Relaxed structures from a DFT study of these cases:
- Cl in place of one Ru atom 0.3 Å below the Ru(10-11) surface
- Cl in place of one Ru atom 2.3 Å below the Ru(10-11) surface
- Cl in place of one Ru atom 4.4 Å below the Ru(10-11) surface

They can include metastable forms, forms that only their symmetry keeps from distorting, and reference structures, such as a clean host or a free molecule. Many lattices were held, and may come from another functional. Learned potentials proposed many of the starting structures, and made any amorphous part.

A slab (1 Cl and 59 Ru atoms), relaxed in rev-vdW-DF2 with the first 20 atoms held:
60
Lattice="8.3445 0 0 -2.6488 7.9129 0 0 0 24.1" pbc="T T F"
Ru 7.756 1.501 5.5
Ru 5.557 3.083 5.5
Ru 3.358 4.666 5.5
Ru 1.16 6.248 5.5
Ru -1.039 7.831 5.5
Ru 4.023 0.952 5.843
Ru 1.825 2.535 5.843
Ru -0.374 4.117 5.843
Ru 5.772 5.7 5.843
Ru 3.573 7.283 5.843
Ru 5.997 1.376 7.556
Ru 3.798 2.958 7.556
Ru 1.6 4.541 7.556
Ru -0.599 6.123 7.556
Ru 5.547 7.706 7.556
Ru 2.264 0.827 7.899
Ru 0.066 2.41 7.899
Ru 6.212 3.992 7.899
Ru 4.013 5.575 7.899
Ru 1.814 7.158 7.899
Ru 4.24 1.253 9.621
Ru 2.038 2.834 9.615
Ru -0.158 4.418 9.622
Ru 5.988 5.999 9.614
Ru 3.786 7.58 9.618
Ru 0.51 0.708 9.966
Ru 6.65 2.286 9.962
Ru 4.451 3.865 9.959
Ru 2.254 5.448 9.956
Ru 0.058 7.031 9.961
Ru 2.479 1.122 11.661
Ru 0.272 2.704 11.667
Ru 6.431 4.297 11.665
Ru 4.228 5.875 11.661
Ru 2.038 7.464 11.668
Ru 7.096 0.578 12.017
Ru 4.891 2.165 12.029
Ru 2.692 3.743 12.019
Ru 0.502 5.318 12.025
Ru -1.711 6.923 12.006
Ru 2.465 5.745 13.742
Ru 0.258 7.334 13.739
Ru 0.718 0.991 13.767
Ru 6.877 2.585 13.775
Ru 4.665 4.154 13.751
Ru 5.353 0.444 14.085
Ru 3.113 2.02 14.062
Ru 0.932 3.6 14.062
Ru -1.277 5.219 14.077
Ru 4.881 6.784 14.077
Ru 7.348 0.883 15.736
Ru 5.039 2.458 15.723
Ru 2.942 4.088 15.732
Ru 0.723 5.596 15.723
Ru -1.445 7.226 15.717
Ru 3.588 0.3 16.021
Ru 5.341 5.047 16.005
Ru 3.095 6.646 16.001
Ru -0.838 3.547 16.077
Cl -0.369 1.942 17.762

A slab (1 Cl and 59 Ru atoms), relaxed in rev-vdW-DF2 with the first 20 atoms held:
60
Lattice="8.3445 0 0 -2.6488 7.9129 0 0 0 24.1" pbc="T T F"
Ru 7.756 1.501 5.5
Ru 5.557 3.083 5.5
Ru 3.358 4.666 5.5
Ru 1.16 6.248 5.5
Ru -1.039 7.831 5.5
Ru 4.023 0.952 5.843
Ru 1.825 2.535 5.843
Ru -0.374 4.117 5.843
Ru 5.772 5.7 5.843
Ru 3.573 7.283 5.843
Ru 5.997 1.376 7.556
Ru 3.798 2.958 7.556
Ru 1.6 4.541 7.556
Ru -0.599 6.123 7.556
Ru 5.547 7.706 7.556
Ru 2.264 0.827 7.899
Ru 0.066 2.41 7.899
Ru 6.212 3.992 7.899
Ru 4.013 5.575 7.899
Ru 1.814 7.158 7.899
Ru 4.239 1.252 9.62
Ru 2.041 2.833 9.618
Ru -0.161 4.417 9.626
Ru 5.989 5.999 9.615
Ru 3.786 7.58 9.616
Ru 0.507 0.708 9.961
Ru 6.651 2.286 9.962
Ru 4.451 3.869 9.957
Ru 2.252 5.447 9.956
Ru 0.06 7.034 9.963
Ru 2.476 1.127 11.653
Ru 0.275 2.702 11.66
Ru 6.433 4.299 11.66
Ru 4.228 5.872 11.663
Ru 2.032 7.458 11.668
Ru 7.097 0.572 12.01
Ru 4.887 2.167 12.029
Ru 2.694 3.747 12.021
Ru 0.504 5.321 12.032
Ru -1.703 6.916 12.016
Ru 6.867 2.579 13.737
Ru 0.264 7.337 13.749
Ru 0.713 0.997 13.773
Ru 4.66 4.158 13.752
Ru 2.462 5.739 13.764
Ru 0.921 3.595 14.049
Ru 5.343 0.446 14.086
Ru 3.113 2.02 14.061
Ru -1.27 5.206 14.097
Ru 4.875 6.766 14.064
Ru 7.334 0.896 15.708
Ru 5.089 2.47 15.734
Ru -1.484 7.262 15.716
Ru 2.948 4.082 15.777
Ru 0.725 5.632 15.752
Ru 3.585 0.326 16.025
Ru 5.328 5.06 16.01
Ru 3.128 6.695 16.016
Ru -0.881 3.487 16.057
Cl 1.083 3.908 17.444

A slab (1 Cl and 59 Ru atoms), relaxed in rev-vdW-DF2 with the first 20 atoms held:
60
Lattice="8.3445 0 0 -2.6488 7.9129 0 0 0 24.1" pbc="T T F"
Ru 7.756 1.501 5.5
Ru 5.557 3.083 5.5
Ru 3.358 4.666 5.5
Ru 1.16 6.248 5.5
Ru -1.039 7.831 5.5
Ru 4.023 0.952 5.843
Ru 1.825 2.535 5.843
Ru -0.374 4.117 5.843
Ru 5.772 5.7 5.843
Ru 3.573 7.283 5.843
Ru 5.997 1.376 7.556
Ru 3.798 2.958 7.556
Ru 1.6 4.541 7.556
Ru -0.599 6.123 7.556
Ru 5.547 7.706 7.556
Ru 2.264 0.827 7.899
Ru 0.066 2.41 7.899
Ru 6.212 3.992 7.899
Ru 4.013 5.575 7.899
Ru 1.814 7.158 7.899
Ru 4.239 1.252 9.622
Ru 2.039 2.832 9.616
Ru -0.159 4.418 9.622
Ru 5.986 5.996 9.618
Ru 3.787 7.582 9.614
Ru 0.508 0.708 9.966
Ru 6.649 2.287 9.962
Ru 4.45 3.867 9.956
Ru 2.251 5.447 9.958
Ru 0.057 7.031 9.962
Ru 2.477 1.117 11.667
Ru 0.276 2.706 11.661
Ru 6.429 4.301 11.668
Ru 4.228 5.874 11.662
Ru 2.033 7.462 11.666
Ru 7.106 0.575 12.006
Ru 4.882 2.163 12.025
Ru 2.694 3.741 12.019
Ru 0.499 5.324 12.029
Ru -1.704 6.913 12.018
Ru 6.872 2.573 13.739
Ru 4.664 4.162 13.743
Ru 0.711 0.993 13.767
Ru 2.458 5.743 13.751
Ru 0.268 7.342 13.776
Ru 5.352 0.446 14.077
Ru 3.118 2.027 14.062
Ru 0.927 3.593 14.063
Ru -1.278 5.216 14.085
Ru 4.884 6.783 14.078
Ru 7.309 0.922 15.716
Ru 5.077 2.463 15.724
Ru 2.941 4.089 15.732
Ru 0.731 5.558 15.723
Ru -1.496 7.249 15.734
Ru -0.854 3.497 16.021
Ru 5.319 5.045 16.001
Ru 3.089 6.668 16.005
Ru 3.629 0.332 16.077
Cl 1.95 0.284 17.753

A slab (1 Cl and 59 Ru atoms), relaxed in rev-vdW-DF2 with the first 20 atoms held:
60
Lattice="8.3445 0 0 -2.6488 7.9129 0 0 0 24.1" pbc="T T F"
Ru 7.756 1.501 5.5
Ru 5.557 3.083 5.5
Ru 3.358 4.666 5.5
Ru 1.16 6.248 5.5
Ru -1.039 7.831 5.5
Ru 4.023 0.952 5.843
Ru 1.825 2.535 5.843
Ru -0.374 4.117 5.843
Ru 5.772 5.7 5.843
Ru 3.573 7.283 5.843
Ru 5.997 1.376 7.556
Ru 3.798 2.958 7.556
Ru 1.6 4.541 7.556
Ru -0.599 6.123 7.556
Ru 5.547 7.706 7.556
Ru 2.264 0.827 7.899
Ru 0.066 2.41 7.899
Ru 6.212 3.992 7.899
Ru 4.013 5.575 7.899
Ru 1.814 7.158 7.899
Ru 4.241 1.25 9.621
Ru 2.041 2.838 9.626
Ru -0.159 4.417 9.62
Ru 5.986 5.994 9.61
Ru 3.786 7.583 9.612
Ru 0.514 0.709 9.961
Ru 6.652 2.289 9.96
Ru 4.449 3.859 9.954
Ru 2.252 5.451 9.957
Ru 0.06 7.036 9.961
Ru 2.481 1.127 11.672
Ru 0.286 2.712 11.66
Ru 6.409 4.281 11.678
Ru 4.23 5.874 11.652
Ru 2.029 7.44 11.685
Ru 7.099 0.586 12.012
Ru 4.896 2.148 12.029
Ru 2.701 3.745 12.021
Ru 0.487 5.328 12.027
Ru -1.705 6.904 11.995
Ru 0.719 1.004 13.74
Ru 4.653 4.173 13.748
Ru 2.485 5.727 13.741
Ru 0.262 7.324 13.745
Ru 6.868 2.58 13.759
Ru 4.873 6.779 14.033
Ru 5.316 0.454 14.097
Ru 3.108 2.03 14.062
Ru 0.94 3.589 14.088
Ru -1.27 5.193 14.071
Ru 7.315 0.898 15.736
Ru 0.744 5.666 15.721
Ru -1.482 7.216 15.721
Ru 5.137 2.511 15.763
Ru 1.325 1.909 16.045
Ru -0.808 3.51 16.02
Ru 5.243 5.153 16.022
Ru 3.209 6.571 16.012
Ru 3.596 0.29 16.064
Cl 3.35 2.269 17.472

A slab (1 Cl and 59 Ru atoms), relaxed in rev-vdW-DF2 with the first 20 atoms held:
60
Lattice="8.3445 0 0 -2.6488 7.9129 0 0 0 24.1" pbc="T T F"
Ru 7.756 1.501 5.5
Ru 5.557 3.083 5.5
Ru 3.358 4.666 5.5
Ru 1.16 6.248 5.5
Ru -1.039 7.831 5.5
Ru 4.023 0.952 5.843
Ru 1.825 2.535 5.843
Ru -0.374 4.117 5.843
Ru 5.772 5.7 5.843
Ru 3.573 7.283 5.843
Ru 5.997 1.376 7.556
Ru 3.798 2.958 7.556
Ru 1.6 4.541 7.556
Ru -0.599 6.123 7.556
Ru 5.547 7.706 7.556
Ru 2.264 0.827 7.899
Ru 0.066 2.41 7.899
Ru 6.212 3.992 7.899
Ru 4.013 5.575 7.899
Ru 1.814 7.158 7.899
Ru 4.237 1.249 9.62
Ru 2.04 2.834 9.623
Ru -0.16 4.414 9.62
Ru 5.986 5.996 9.615
Ru 3.786 7.58 9.615
Ru 0.511 0.709 9.961
Ru 6.65 2.287 9.962
Ru 4.451 3.863 9.961
Ru 2.251 5.447 9.961
Ru 0.058 7.032 9.961
Ru 2.478 1.127 11.666
Ru 0.283 2.708 11.666
Ru 6.413 4.286 11.68
Ru 4.23 5.876 11.668
Ru 2.029 7.441 11.68
Ru 7.091 0.579 12.007
Ru 4.889 2.16 12.009
Ru 2.697 3.747 12.024
Ru 0.497 5.321 12.008
Ru -1.701 6.908 12.007
Ru 0.718 0.996 13.749
Ru 6.863 2.566 13.753
Ru 4.643 4.161 13.753
Ru 2.473 5.723 13.752
Ru 0.256 7.322 13.753
Ru 5.324 0.435 14.075
Ru 3.106 2.029 14.085
Ru 0.939 3.588 14.084
Ru -1.276 5.186 14.075
Ru 4.861 6.751 14.069
Ru 7.303 0.902 15.729
Ru 5.134 2.451 15.724
Ru 0.695 5.645 15.723
Ru -1.461 7.212 15.73
Ru 3.565 0.327 16.016
Ru 1.355 1.881 16.013
Ru -0.82 3.483 16.016
Ru 5.287 5.105 16.043
Ru 3.165 6.633 16.043
Cl 3.626 5.036 17.742

A slab (1 Cl and 59 Ru atoms), relaxed in rev-vdW-DF2 with the first 20 atoms held:
60
Lattice="8.3445 0 0 -2.6488 7.9129 0 0 0 24.1" pbc="T T F"
Ru 7.756 1.501 5.5
Ru 5.557 3.083 5.5
Ru 3.358 4.666 5.5
Ru 1.16 6.248 5.5
Ru -1.039 7.831 5.5
Ru 4.023 0.952 5.843
Ru 1.825 2.535 5.843
Ru -0.374 4.117 5.843
Ru 5.772 5.7 5.843
Ru 3.573 7.283 5.843
Ru 5.997 1.376 7.556
Ru 3.798 2.958 7.556
Ru 1.6 4.541 7.556
Ru -0.599 6.123 7.556
Ru 5.547 7.706 7.556
Ru 2.264 0.827 7.899
Ru 0.066 2.41 7.899
Ru 6.212 3.992 7.899
Ru 4.013 5.575 7.899
Ru 1.814 7.158 7.899
Ru 4.234 1.247 9.624
Ru 2.047 2.843 9.62
Ru -0.161 4.41 9.625
Ru 5.981 5.991 9.612
Ru 3.783 7.573 9.612
Ru 0.505 0.701 9.954
Ru 6.646 2.286 9.952
Ru 4.454 3.868 9.972
Ru 2.255 5.451 9.972
Ru 0.058 7.027 9.952
Ru 2.535 1.121 11.654
Ru 0.26 2.759 11.654
Ru 6.43 4.283 11.68
Ru 4.225 5.869 11.685
Ru 2.021 7.456 11.68
Ru 7.037 0.588 11.993
Ru 4.9 2.162 12.025
Ru 2.696 3.745 12.049
Ru 0.496 5.332 12.025
Ru -1.676 6.859 11.993
Cl 0.68 0.944 13.165
Ru 6.81 2.614 13.804
Ru 4.679 4.158 13.784
Ru 2.459 5.756 13.784
Ru 0.319 7.287 13.804
Ru 5.363 0.448 14.117
Ru 3.144 2.032 14.15
Ru 0.931 3.625 14.15
Ru -1.276 5.227 14.117
Ru 4.856 6.744 14.125
Ru 7.352 0.929 15.792
Ru 5.11 2.477 15.785
Ru 2.911 4.042 15.783
Ru 0.728 5.63 15.785
Ru -1.451 7.266 15.792
Ru 3.58 0.318 16.058
Ru 1.377 1.911 16.082
Ru -0.833 3.494 16.058
Ru 5.328 5.088 16.069
Ru 3.135 6.666 16.068

A slab (1 Cl and 59 Ru atoms), relaxed in rev-vdW-DF2 with the first 20 atoms held:
60
Lattice="8.3445 0 0 -2.6488 7.9129 0 0 0 24.1" pbc="T T F"
Ru 7.756 1.501 5.5
Ru 5.557 3.083 5.5
Ru 3.358 4.666 5.5
Ru 1.16 6.248 5.5
Ru -1.039 7.831 5.5
Ru 4.023 0.952 5.843
Ru 1.825 2.535 5.843
Ru -0.374 4.117 5.843
Ru 5.772 5.7 5.843
Ru 3.573 7.283 5.843
Ru 5.997 1.376 7.556
Ru 3.798 2.958 7.556
Ru 1.6 4.541 7.556
Ru -0.599 6.123 7.556
Ru 5.547 7.706 7.556
Ru 2.264 0.827 7.899
Ru 0.066 2.41 7.899
Ru 6.212 3.992 7.899
Ru 4.013 5.575 7.899
Ru 1.814 7.158 7.899
Ru 4.229 1.249 9.632
Ru 2.046 2.842 9.622
Ru -0.158 4.407 9.632
Ru 5.984 5.997 9.612
Ru 3.788 7.578 9.612
Ru 0.514 0.714 9.966
Ru 6.651 2.287 9.956
Ru 4.454 3.87 9.965
Ru 2.256 5.453 9.965
Ru 0.058 7.033 9.956
Ru 2.521 1.143 11.653
Ru 0.283 2.754 11.653
Ru 6.427 4.284 11.679
Ru 4.224 5.869 11.672
Ru 2.022 7.455 11.679
Ru 7.031 0.614 11.969
Ru 4.898 2.164 12.024
Ru 2.695 3.744 12.04
Ru 0.497 5.332 12.025
Ru -1.65 6.862 11.969
Cl 0.456 0.633 13.428
Ru 6.822 2.628 13.789
Ru 4.674 4.155 13.782
Ru 2.456 5.751 13.783
Ru 0.326 7.303 13.789
Ru 5.365 0.456 14.112
Ru 3.132 2.033 14.121
Ru 0.934 3.615 14.121
Ru -1.27 5.233 14.113
Ru 4.851 6.739 14.165
Ru 7.3 0.952 15.842
Ru 5.115 2.483 15.774
Ru 2.896 4.023 15.778
Ru 0.731 5.638 15.774
Ru -1.415 7.225 15.843
Ru 1.368 1.9 16.048
Ru 3.586 0.327 16.052
Ru -0.827 3.504 16.052
Ru 5.319 5.084 16.071
Ru 3.133 6.658 16.07

A slab (1 Cl and 59 Ru atoms), relaxed in rev-vdW-DF2 with the first 20 atoms held:
60
Lattice="8.3445 0 0 -2.6488 7.9129 0 0 0 24.1" pbc="T T F"
Ru 7.756 1.501 5.5
Ru 5.557 3.083 5.5
Ru 3.358 4.666 5.5
Ru 1.16 6.248 5.5
Ru -1.039 7.831 5.5
Ru 4.023 0.952 5.843
Ru 1.825 2.535 5.843
Ru -0.374 4.117 5.843
Ru 5.772 5.7 5.843
Ru 3.573 7.283 5.843
Ru 5.997 1.376 7.556
Ru 3.798 2.958 7.556
Ru 1.6 4.541 7.556
Ru -0.599 6.123 7.556
Ru 5.547 7.706 7.556
Ru 2.264 0.827 7.899
Ru 0.066 2.41 7.899
Ru 6.212 3.992 7.899
Ru 4.013 5.575 7.899
Ru 1.814 7.158 7.899
Ru 4.24 1.254 9.619
Ru 2.063 2.827 9.564
Ru -0.174 4.437 9.565
Ru 5.989 6.001 9.619
Ru 3.801 7.6 9.636
Ru 0.491 0.684 9.957
Ru 6.638 2.266 9.957
Ru 4.454 3.883 9.961
Ru 2.256 5.453 9.967
Ru 0.07 7.04 9.961
Ru 2.52 1.085 11.679
Ru 6.373 4.319 11.68
Ru 4.244 5.874 11.671
Ru 2.023 7.473 11.671
Cl 0.551 3.088 11.916
Ru 7.089 0.576 12.016
Ru 4.914 2.162 12.025
Ru 2.773 3.746 12.011
Ru 0.472 5.404 12.011
Ru -1.71 6.929 12.026
Ru 0.716 0.948 13.828
Ru 6.815 2.563 13.828
Ru 4.67 4.16 13.792
Ru 2.466 5.747 13.783
Ru 0.262 7.333 13.792
Ru 5.317 0.436 14.095
Ru 3.106 2.013 14.095
Ru -1.278 5.169 14.097
Ru 4.869 6.765 14.094
Ru 0.922 3.603 14.202
Ru 7.314 0.887 15.774
Ru 5.126 2.483 15.756
Ru 2.933 4.072 15.78
Ru 0.728 5.656 15.781
Ru -1.474 7.234 15.755
Ru 3.575 0.333 16.068
Ru 1.383 1.9 16.083
Ru -0.838 3.497 16.083
Ru 5.326 5.08 16.068
Ru 3.114 6.649 16.062

A slab (1 Cl and 59 Ru atoms), relaxed in rev-vdW-DF2 with the first 20 atoms held:
60
Lattice="8.3445 0 0 -2.6488 7.9129 0 0 0 24.1" pbc="T T F"
Ru 7.756 1.501 5.5
Ru 5.557 3.083 5.5
Ru 3.358 4.666 5.5
Ru 1.16 6.248 5.5
Ru -1.039 7.831 5.5
Ru 4.023 0.952 5.843
Ru 1.825 2.535 5.843
Ru -0.374 4.117 5.843
Ru 5.772 5.7 5.843
Ru 3.573 7.283 5.843
Ru 5.997 1.376 7.556
Ru 3.798 2.958 7.556
Ru 1.6 4.541 7.556
Ru -0.599 6.123 7.556
Ru 5.547 7.706 7.556
Ru 2.264 0.827 7.899
Ru 0.066 2.41 7.899
Ru 6.212 3.992 7.899
Ru 4.013 5.575 7.899
Ru 1.814 7.158 7.899
Ru 4.235 1.252 9.626
Ru 2.082 2.855 9.579
Ru -0.152 4.463 9.579
Ru 5.988 5.995 9.626
Ru 3.783 7.574 9.624
Ru 0.547 0.665 9.932
Ru 6.603 2.313 9.932
Ru 4.458 3.87 9.966
Ru 2.252 5.447 9.98
Ru 0.056 7.039 9.965
Cl 0.036 2.369 11.434
Ru 2.534 1.104 11.695
Ru 6.388 4.337 11.696
Ru 4.236 5.855 11.681
Ru 2.009 7.458 11.681
Ru 4.911 2.172 12.038
Ru 2.707 3.763 12.045
Ru 0.511 5.344 12.044
Ru -1.698 6.929 12.038
Ru 7.057 0.53 12.074
Ru 0.724 0.97 13.844
Ru 6.834 2.579 13.845
Ru 4.669 4.159 13.793
Ru 2.455 5.73 13.768
Ru 0.264 7.33 13.792
Ru 5.316 0.435 14.108
Ru 3.103 2.028 14.095
Ru 0.952 3.64 14.144
Ru -1.26 5.17 14.096
Ru 4.87 6.762 14.105
Ru 7.312 0.884 15.775
Ru 5.126 2.485 15.761
Ru 2.93 4.074 15.785
Ru 0.733 5.652 15.785
Ru -1.471 7.233 15.76
Ru 3.569 0.332 16.065
Ru 1.375 1.916 16.084
Ru -0.819 3.494 16.085
Ru 5.328 5.074 16.066
Ru 3.113 6.645 16.061
